Relaxed structures from a DFT study of Ru substituting for Al at the coincidence interface of RuAl(110) with Si-terminated 3C-SiC(111)

They can include metastable forms and reference structures, such as a clean host or a free molecule. Learned potentials proposed many of the starting structures, and made any amorphous part.

A periodic cell (Al77C80Ru79Si80), relaxed in r2SCAN with the first 66 atoms held:
316
Lattice="-8.9482 8.4365 0 -5.9655 -12.6547 0 -0.5415 -0.1772 22.9711" pbc="T T T"
Si -8.289 -10.577 20.204
Si -5.266 -9.76 20.234
Si -10.53 -8.459 20.198
Si -4.512 -6.818 20.2
Si -12.781 -6.377 20.186
Si -9.772 -5.571 20.23
Si -6.78 -4.674 20.187
Si -14.988 -4.277 20.176
Si -3.815 -3.89 20.176
Si -11.979 -3.455 20.225
Si -9.026 -2.583 20.207
Si -6.049 -1.75 20.206
Si -3.044 -0.958 20.249
Si -11.249 -0.465 20.199
Si -8.294 0.38 20.213
Si -5.274 1.254 20.211
Si -10.504 2.497 20.154
Si -7.533 3.328 20.23
Si -9.776 5.386 20.202
Si -7.515 -7.658 20.253
C -7.003 -9.369 20.807
C -9.242 -7.257 20.842
C -3.278 -5.556 20.793
C -11.516 -5.171 20.834
C -8.513 -4.281 20.769
C -5.529 -3.414 20.829
C -2.553 -2.675 20.818
C -10.742 -2.168 20.755
C -12.961 -0.067 20.777
C -10.011 0.809 20.804
C -7.011 1.589 20.839
C -9.258 3.713 20.79
C -6.299 4.602 20.774
C -8.579 6.693 20.828
C -6.235 -6.356 20.936
C -13.73 -3.068 20.883
C -7.768 -1.312 20.882
C -4.812 -0.457 20.858
C -1.851 0.372 20.894
C -4.04 2.533 20.858
Ru -6.372 -0.106 22.499
Ru -6.388 -4.475 22.636
Ru -15.377 -4.432 22.608
Ru -3.488 -0.151 22.619
Ru -9.481 -8.559 22.699
Ru -6.478 -8.618 22.744
Ru -3.326 -4.41 22.695
Ru -9.369 -4.341 22.678
Ru -9.439 -0.077 22.74
Al -11.008 1.851 22.734
Al -10.937 -6.439 22.801
Ru -12.351 -4.352 22.76
Al -4.968 -2.362 22.795
Al -2.024 -2.256 22.817
Al -10.909 -2.214 22.808
Al -7.884 -2.237 22.832
Al -7.847 1.945 22.787
Ru -6.439 4.141 22.818
Al -7.944 6.161 22.79
Al -7.885 -10.7 22.891
Al -7.975 -6.51 22.857
Al -4.991 -6.472 22.894
Al -13.923 -2.303 22.874
Ru -12.575 -0.149 22.872
Al -4.851 2.02 22.853
Ru -9.382 3.953 22.886
Al -7.374 -4.188 1.832
Al -4.395 -4.207 1.835
Ru -5.884 -2.089 1.837
Ru -8.904 2.174 1.821
Ru -8.888 6.318 1.838
Ru -5.909 -10.551 1.911
Al -10.324 -8.416 1.903
Al -7.417 -8.413 1.86
Ru -11.863 -6.308 1.898
Ru -8.902 -6.275 1.891
Ru -5.922 -6.306 1.93
Al -13.364 -4.206 1.901
Al -10.409 -4.174 1.913
Ru -11.876 -2.062 1.89
Ru -8.873 -2.091 1.859
Ru -2.938 -2.068 1.863
Al -10.334 0.015 1.906
Al -7.379 0.024 1.862
Al -4.425 0.015 1.854
Al -1.402 -0.003 1.889
Ru -11.872 2.098 1.904
Ru -5.88 2.121 1.853
Ru -2.897 2.093 1.907
Al -4.484 -8.425 1.985
Al -10.46 4.249 1.95
Al -7.355 4.241 1.984
Al -7.381 -10.554 4.039
Ru -8.866 -8.433 3.984
Ru -5.937 -8.433 4.023
Al -10.384 -6.315 4.016
Al -7.405 -6.306 4.014
Al -4.421 -6.321 4.041
Ru -14.856 -4.228 4
Ru -11.889 -4.211 4.002
Ru -8.884 -4.196 3.97
Ru -5.898 -4.196 3.964
Ru -2.958 -4.206 4.001
Al -13.374 -2.098 4.034
Al -10.388 -2.088 3.997
Al -7.394 -2.087 3.985
Al -4.404 -2.089 4.005
Al -1.439 -2.106 4
Ru -11.875 0.021 4.015
Ru -8.886 0.03 3.979
Ru -5.906 0.012 3.963
Ru -2.917 0.002 3.99
Al -10.382 2.125 4.011
Al -7.416 2.126 3.98
Al -4.413 2.113 4.006
Ru -8.913 4.227 3.99
Ru -5.886 4.223 3.988
Al -7.412 6.325 4.004
Al -7.417 4.221 6.032
Al -10.36 -8.435 6.054
Al -7.4 -8.445 6.122
Al -4.437 -8.42 6.116
Ru -11.899 -6.331 6.121
Ru -8.875 -6.319 6.107
Al -13.394 -4.21 6.11
Al -10.387 -4.211 6.056
Al -7.402 -4.203 6.061
Al -4.412 -4.214 6.121
Ru -11.887 -2.086 6.14
Ru -8.909 -2.097 6.095
Ru -5.9 -2.117 6.099
Al -10.392 0.017 6.098
Al -7.403 0.001 6.075
Al -4.415 -0.006 6.069
Al -1.43 -0.003 6.118
Ru -8.908 2.132 6.144
Ru -5.928 2.117 6.096
Ru -2.922 2.089 6.119
Al -10.41 4.223 6.095
Ru -5.91 -10.541 6.17
Ru -5.924 -6.323 6.151
Ru -2.909 -2.107 6.16
Ru -11.877 2.131 6.151
Ru -8.912 6.311 6.155
Al -10.371 -6.32 8.148
Ru -8.915 -4.221 8.144
Al -7.412 -2.118 8.141
Al -4.457 2.097 8.133
Ru -5.968 4.244 8.126
Ru -8.92 -8.449 8.18
Ru -5.945 -4.269 8.203
Ru -11.864 -4.209 8.171
Al -4.405 -2.163 8.236
Al -10.417 -2.071 8.223
Ru -8.907 0.012 8.191
Ru -5.88 -0.031 8.16
Ru -2.95 -0.044 8.242
Ru -11.907 0.069 8.236
Al -7.396 2.068 8.219
Ru -8.827 4.208 8.223
Al -7.437 -10.551 8.262
Ru -5.928 -8.389 8.265
Al -7.453 -6.346 8.296
Al -4.429 -6.306 8.288
Ru -14.885 -4.221 8.258
Ru -2.878 -4.204 8.285
Al -13.351 -2.077 8.279
Al -10.389 2.117 8.31
Al -7.459 6.384 8.272
Al -1.413 -2.11 8.351
Al -10.488 -8.46 10.107
Al -7.474 -8.512 10.202
Al -7.553 -4.228 10.19
Al -4.506 -4.228 10.154
Al -13.252 -4.098 10.186
Al -10.346 -4.102 10.205
Al -10.445 0.039 10.222
Al -7.315 -0.041 10.175
Al -10.182 4.208 10.238
Al -4.448 -8.439 10.284
Ru -11.911 -6.34 10.298
Ru -5.978 -2.16 10.275
Ru -8.877 -2.075 10.273
Al -4.454 -0.173 10.274
Al -1.535 0.055 10.268
Ru -5.838 2.044 10.324
Ru -7.328 4.194 10.326
Ru -5.909 -10.542 10.372
Ru -9.129 -6.333 10.388
Ru -3.071 2.094 10.384
Ru -11.834 -2.061 10.456
Ru -8.836 1.981 10.48
Ru -11.977 2.204 10.644
Ru -6.114 -6.3 10.834
Ru -8.811 6.643 10.825
Ru -2.87 -2.333 10.868
Si -10.41 2.401 12.529
Si -8.258 -10.54 12.602
Si -5.354 -9.771 12.587
Si -4.499 -6.826 12.605
Si -12.71 -6.373 12.573
Si -9.742 -5.487 12.595
Si -14.998 -4.21 12.633
Si -11.992 -3.292 12.624
Si -9.029 -2.523 12.615
Si -6.064 -1.644 12.577
Si -11.316 -0.58 12.641
Si -8.341 0.501 12.629
Si -5.329 1.328 12.603
Si -7.548 3.362 12.586
Si -10.526 -8.45 12.701
Si -7.567 -7.571 12.664
Si -6.777 -4.615 12.678
Si -3.845 -3.776 12.65
Si -3.108 -0.771 12.699
Si -9.802 5.446 12.662
C -3.27 -5.502 13.135
C -6.266 -6.339 13.207
C -11.499 -5.047 13.214
C -2.579 -2.513 13.218
C -8.505 6.71 13.195
C -7.056 -9.269 13.294
C -9.282 -7.181 13.306
C -8.511 -4.223 13.288
C -5.546 -3.358 13.29
C -13.749 -2.99 13.31
C -7.786 -1.225 13.262
C -4.831 -0.376 13.283
C -13.036 -0.072 13.277
C -1.808 0.422 13.297
C -10.076 0.748 13.308
C -7.056 1.705 13.31
C -4.044 2.523 13.31
C -9.296 3.761 13.262
C -6.287 4.617 13.301
C -10.723 -2.164 13.405
Si -3.292 -5.534 15.105
Si -11.51 -5.079 15.134
Si -9.289 3.756 15.148
Si -8.527 6.708 15.137
Si -7.05 -9.292 15.177
Si -9.278 -7.192 15.196
Si -6.278 -6.361 15.157
Si -8.525 -4.234 15.171
Si -5.552 -3.383 15.168
Si -13.755 -2.984 15.178
Si -2.587 -2.543 15.16
Si -10.753 -2.148 15.23
Si -7.79 -1.263 15.158
Si -4.818 -0.41 15.17
Si -13.017 -0.054 15.162
Si -1.818 0.41 15.182
Si -10.038 0.782 15.174
Si -7.043 1.678 15.18
Si -4.048 2.514 15.197
Si -6.293 4.61 15.176
C -5.028 -5.098 15.736
C -11.03 4.189 15.741
C -6.541 -10.989 15.802
C -8.77 -8.879 15.827
C -5.792 -8.046 15.796
C -11.018 -6.768 15.79
C -8.009 -5.936 15.784
C -13.258 -4.688 15.77
C -10.258 -3.849 15.824
C -7.277 -2.968 15.791
C -4.305 -2.118 15.781
C -12.505 -1.733 15.814
C -1.319 -1.305 15.764
C -9.51 -0.881 15.829
C -6.54 -0.013 15.812
C -3.548 0.815 15.816
C -11.773 1.224 15.767
C -8.791 2.069 15.783
C -5.788 2.926 15.81
C -8.04 5.019 15.772
Si -6.54 -10.995 17.688
Si -8.773 -8.882 17.712
Si -5.786 -8.06 17.699
Si -11.022 -6.784 17.683
Si -8.017 -5.95 17.691
Si -5.036 -5.111 17.652
Si -13.255 -4.687 17.669
Si -10.263 -3.848 17.708
Si -7.281 -2.982 17.68
Si -4.305 -2.142 17.682
Si -12.499 -1.734 17.696
Si -1.324 -1.317 17.68
Si -9.515 -0.88 17.695
Si -6.54 -0.022 17.698
Si -3.553 0.81 17.704
Si -11.763 1.215 17.664
Si -8.775 2.062 17.674
Si -5.789 2.925 17.691
Si -11.025 4.173 17.654
Si -8.039 5.008 17.675
C -8.272 -10.589 18.323
C -5.281 -9.763 18.322
C -10.511 -8.468 18.302
C -7.506 -7.627 18.34
C -4.544 -6.792 18.301
C -12.77 -6.375 18.294
C -9.76 -5.544 18.325
C -6.763 -4.687 18.288
C -15.001 -4.262 18.292
C -3.808 -3.842 18.273
C -12.011 -3.439 18.314
C -9.002 -2.576 18.315
C -6.033 -1.721 18.315
C -3.058 -0.893 18.334
C -11.249 -0.467 18.291
C -8.271 0.376 18.319
C -5.28 1.236 18.324
C -10.516 2.479 18.267
C -7.526 3.313 18.308
C -9.774 5.425 18.288

A periodic cell (Al77C80Ru79Si80), relaxed in r2SCAN with the first 66 atoms held:
316
Lattice="-8.9482 8.4365 0 -5.9655 -12.6547 0 -0.5415 -0.1772 22.9711" pbc="T T T"
Si -8.289 -10.577 20.204
Si -5.266 -9.76 20.234
Si -10.53 -8.459 20.198
Si -4.512 -6.818 20.2
Si -12.781 -6.377 20.186
Si -9.772 -5.571 20.23
Si -6.78 -4.674 20.187
Si -14.988 -4.277 20.176
Si -3.815 -3.89 20.176
Si -11.979 -3.455 20.225
Si -9.026 -2.583 20.207
Si -6.049 -1.75 20.206
Si -3.044 -0.958 20.249
Si -11.249 -0.465 20.199
Si -8.294 0.38 20.213
Si -5.274 1.254 20.211
Si -10.504 2.497 20.154
Si -7.533 3.328 20.23
Si -9.776 5.386 20.202
Si -7.515 -7.658 20.253
C -7.003 -9.369 20.807
C -9.242 -7.257 20.842
C -3.278 -5.556 20.793
C -11.516 -5.171 20.834
C -8.513 -4.281 20.769
C -5.529 -3.414 20.829
C -2.553 -2.675 20.818
C -10.742 -2.168 20.755
C -12.961 -0.067 20.777
C -10.011 0.809 20.804
C -7.011 1.589 20.839
C -9.258 3.713 20.79
C -6.299 4.602 20.774
C -8.579 6.693 20.828
C -6.235 -6.356 20.936
C -13.73 -3.068 20.883
C -7.768 -1.312 20.882
C -4.812 -0.457 20.858
C -1.851 0.372 20.894
C -4.04 2.533 20.858
Ru -6.372 -0.106 22.499
Ru -6.388 -4.475 22.636
Ru -15.377 -4.432 22.608
Ru -3.488 -0.151 22.619
Ru -9.481 -8.559 22.699
Ru -6.478 -8.618 22.744
Ru -3.326 -4.41 22.695
Ru -9.369 -4.341 22.678
Ru -9.439 -0.077 22.74
Al -11.008 1.851 22.734
Al -10.937 -6.439 22.801
Ru -12.351 -4.352 22.76
Al -4.968 -2.362 22.795
Al -2.024 -2.256 22.817
Al -10.909 -2.214 22.808
Al -7.884 -2.237 22.832
Al -7.847 1.945 22.787
Ru -6.439 4.141 22.818
Al -7.944 6.161 22.79
Al -7.885 -10.7 22.891
Al -7.975 -6.51 22.857
Al -4.991 -6.472 22.894
Al -13.923 -2.303 22.874
Ru -12.575 -0.149 22.872
Al -4.851 2.02 22.853
Ru -9.382 3.953 22.886
Al -7.36 -4.182 1.83
Al -4.378 -4.203 1.833
Ru -5.87 -2.083 1.833
Ru -8.89 2.181 1.823
Ru -8.875 6.321 1.837
Ru -5.896 -10.545 1.909
Al -10.31 -8.41 1.908
Al -7.407 -8.407 1.864
Ru -11.85 -6.306 1.9
Ru -8.889 -6.269 1.891
Ru -5.909 -6.302 1.931
Al -13.35 -4.202 1.897
Al -10.395 -4.169 1.907
Ru -11.864 -2.057 1.887
Ru -8.86 -2.084 1.856
Ru -2.923 -2.062 1.863
Al -10.319 0.021 1.908
Al -7.364 0.029 1.859
Al -4.411 0.021 1.852
Al -1.386 0.001 1.887
Ru -11.855 2.105 1.902
Ru -5.869 2.131 1.855
Ru -2.886 2.098 1.906
Al -10.438 4.256 1.949
Al -4.467 -8.418 1.987
Al -7.341 4.248 1.991
Al -7.353 -10.537 4.035
Ru -8.845 -8.417 3.994
Ru -5.906 -8.414 4.025
Al -10.355 -6.302 4.014
Al -7.383 -6.293 4.019
Al -4.38 -6.308 4.033
Ru -14.824 -4.21 3.993
Ru -11.864 -4.196 3.993
Ru -8.861 -4.183 3.961
Ru -5.865 -4.186 3.952
Ru -2.916 -4.195 3.996
Al -13.341 -2.08 4.03
Al -10.359 -2.076 3.992
Al -7.363 -2.077 3.979
Al -4.376 -2.077 4
Al -1.404 -2.091 3.999
Ru -11.841 0.032 4.019
Ru -8.855 0.037 3.979
Ru -5.878 0.025 3.96
Ru -2.887 0.016 3.985
Al -10.348 2.136 4.017
Al -7.394 2.138 3.98
Al -4.384 2.127 4.006
Ru -8.88 4.241 4.005
Ru -5.861 4.237 4.001
Al -7.384 6.338 4.003
Al -10.355 -4.191 6.041
Al -7.368 -4.184 6.023
Al -10.337 -8.415 6.086
Al -7.354 -8.428 6.114
Al -4.386 -8.409 6.111
Ru -11.853 -6.3 6.114
Ru -8.842 -6.292 6.12
Ru -5.863 -6.292 6.145
Al -13.339 -4.194 6.11
Al -4.349 -4.192 6.08
Ru -11.834 -2.071 6.139
Ru -8.868 -2.083 6.095
Ru -5.856 -2.097 6.099
Al -10.336 0.037 6.104
Al -7.367 0.028 6.075
Al -4.372 0.016 6.065
Al -1.386 0.016 6.11
Ru -5.898 2.136 6.085
Ru -2.879 2.111 6.113
Al -10.358 4.239 6.121
Al -7.372 4.245 6.081
Ru -8.86 6.34 6.15
Ru -5.857 -10.534 6.16
Ru -2.864 -2.089 6.15
Ru -11.831 2.144 6.159
Ru -8.861 2.151 6.151
Ru -8.835 -4.208 8.139
Ru -5.92 -4.229 8.147
Al -7.365 -2.066 8.117
Al -4.412 2.132 8.107
Al -7.351 -10.554 8.234
Ru -8.842 -8.434 8.182
Ru -5.848 -8.419 8.235
Al -7.351 -6.354 8.247
Al -10.31 -6.321 8.185
Ru -14.811 -4.238 8.245
Ru -11.786 -4.202 8.174
Al -10.345 -2.055 8.228
Al -4.355 -2.114 8.23
Ru -8.841 0.042 8.217
Ru -5.832 0.009 8.155
Ru -2.889 -0.024 8.23
Ru -11.826 0.074 8.232
Ru -8.834 4.273 8.245
Ru -5.887 4.269 8.175
Al -4.389 -6.315 8.298
Ru -2.888 -4.186 8.273
Al -13.273 -2.089 8.278
Al -1.389 -2.097 8.344
Al -7.339 2.141 8.252
Al -10.326 2.156 8.325
Al -7.347 6.376 8.3
Al -10.347 -8.401 10.139
Al -7.387 -8.549 10.208
Al -4.535 -4.234 10.154
Al -13.199 -4.128 10.182
Al -10.237 -4.134 10.19
Al -10.359 0.097 10.243
Al -7.247 0.056 10.192
Al -10.233 4.206 10.23
Al -7.314 4.268 10.22
Al -4.35 -8.484 10.278
Ru -7.34 -4.171 10.265
Ru -8.788 -2.084 10.302
Ru -5.933 -2.099 10.254
Al -4.392 -0.091 10.268
Al -1.451 0.039 10.252
Ru -5.694 2.109 10.338
Ru -2.956 2.089 10.31
Ru -5.833 -10.56 10.36
Ru -11.738 -6.296 10.394
Ru -8.86 -6.3 10.396
Ru -11.735 -2.077 10.459
Ru -8.727 2.085 10.53
Ru -5.915 -6.436 10.555
Ru -11.905 2.22 10.6
Ru -8.78 6.537 10.789
Ru -2.892 -2.308 10.852
Si -10.439 2.409 12.529
Si -8.329 -10.533 12.599
Si -5.393 -9.76 12.587
Si -7.621 -7.546 12.633
Si -4.602 -6.812 12.582
Si -12.767 -6.4 12.569
Si -9.774 -5.535 12.597
Si -6.869 -4.597 12.597
Si -15.027 -4.2 12.63
Si -12.025 -3.302 12.617
Si -9.085 -2.544 12.646
Si -6.074 -1.668 12.58
Si -11.348 -0.564 12.641
Si -8.353 0.488 12.645
Si -5.373 1.325 12.631
Si -7.641 3.239 12.62
Si -10.6 -8.501 12.691
Si -3.888 -3.784 12.659
Si -3.138 -0.779 12.701
Si -9.836 5.429 12.664
C -3.325 -5.521 13.119
C -6.343 -6.312 13.227
C -11.544 -5.072 13.186
C -2.613 -2.526 13.212
C -7.814 -1.257 13.239
C -8.554 6.714 13.178
C -7.102 -9.263 13.271
C -9.352 -7.221 13.314
C -8.588 -4.238 13.312
C -5.591 -3.378 13.291
C -13.776 -2.985 13.301
C -4.859 -0.389 13.289
C -13.076 -0.057 13.261
C -1.842 0.424 13.286
C -10.097 0.747 13.304
C -9.348 3.754 13.297
C -6.38 4.565 13.265
C -10.771 -2.161 13.403
C -7.08 1.646 13.391
C -4.087 2.506 13.355
Si -6.321 -6.355 15.149
Si -3.329 -5.543 15.099
Si -11.541 -5.097 15.127
Si -8.56 6.702 15.137
Si -7.08 -9.29 15.163
Si -9.314 -7.212 15.194
Si -8.567 -4.249 15.181
Si -5.582 -3.401 15.161
Si -13.782 -2.985 15.174
Si -2.617 -2.552 15.162
Si -10.788 -2.154 15.233
Si -7.813 -1.285 15.157
Si -4.843 -0.422 15.176
Si -13.05 -0.05 15.151
Si -1.846 0.408 15.176
Si -10.063 0.778 15.174
Si -7.07 1.654 15.222
Si -4.079 2.505 15.215
Si -9.324 3.75 15.167
Si -6.341 4.587 15.161
C -5.056 -5.106 15.746
C -11.064 4.18 15.746
C -6.566 -10.991 15.793
C -8.795 -8.889 15.835
C -5.821 -8.046 15.791
C -11.059 -6.788 15.777
C -8.052 -5.948 15.795
C -13.285 -4.694 15.759
C -10.298 -3.858 15.826
C -7.307 -2.985 15.792
C -4.332 -2.13 15.783
C -12.536 -1.732 15.81
C -1.347 -1.309 15.76
C -9.533 -0.891 15.822
C -6.564 -0.039 15.828
C -3.573 0.804 15.824
C -11.798 1.218 15.764
C -8.821 2.062 15.802
C -5.819 2.918 15.827
C -8.073 5.015 15.776
Si -6.556 -10.996 17.683
Si -8.786 -8.886 17.714
Si -5.803 -8.062 17.693
Si -11.043 -6.792 17.677
Si -8.039 -5.956 17.692
Si -5.053 -5.116 17.652
Si -13.271 -4.69 17.666
Si -10.286 -3.854 17.709
Si -7.297 -2.992 17.68
Si -4.321 -2.15 17.683
Si -12.518 -1.734 17.694
Si -1.34 -1.321 17.68
Si -9.529 -0.886 17.693
Si -6.554 -0.036 17.707
Si -3.568 0.803 17.707
Si -11.78 1.211 17.662
Si -8.795 2.057 17.683
Si -5.807 2.923 17.698
Si -11.046 4.168 17.657
Si -8.057 5.004 17.678
C -8.285 -10.594 18.325
C -5.296 -9.765 18.321
C -10.525 -8.471 18.305
C -7.52 -7.631 18.343
C -4.558 -6.797 18.302
C -12.786 -6.378 18.293
C -9.78 -5.549 18.325
C -6.779 -4.694 18.29
C -15.015 -4.264 18.289
C -3.823 -3.847 18.279
C -12.029 -3.44 18.315
C -9.018 -2.582 18.314
C -6.046 -1.731 18.321
C -3.072 -0.899 18.337
C -11.263 -0.471 18.289
C -8.285 0.37 18.322
C -5.294 1.23 18.327
C -10.534 2.475 18.271
C -7.543 3.31 18.314
C -9.79 5.422 18.288
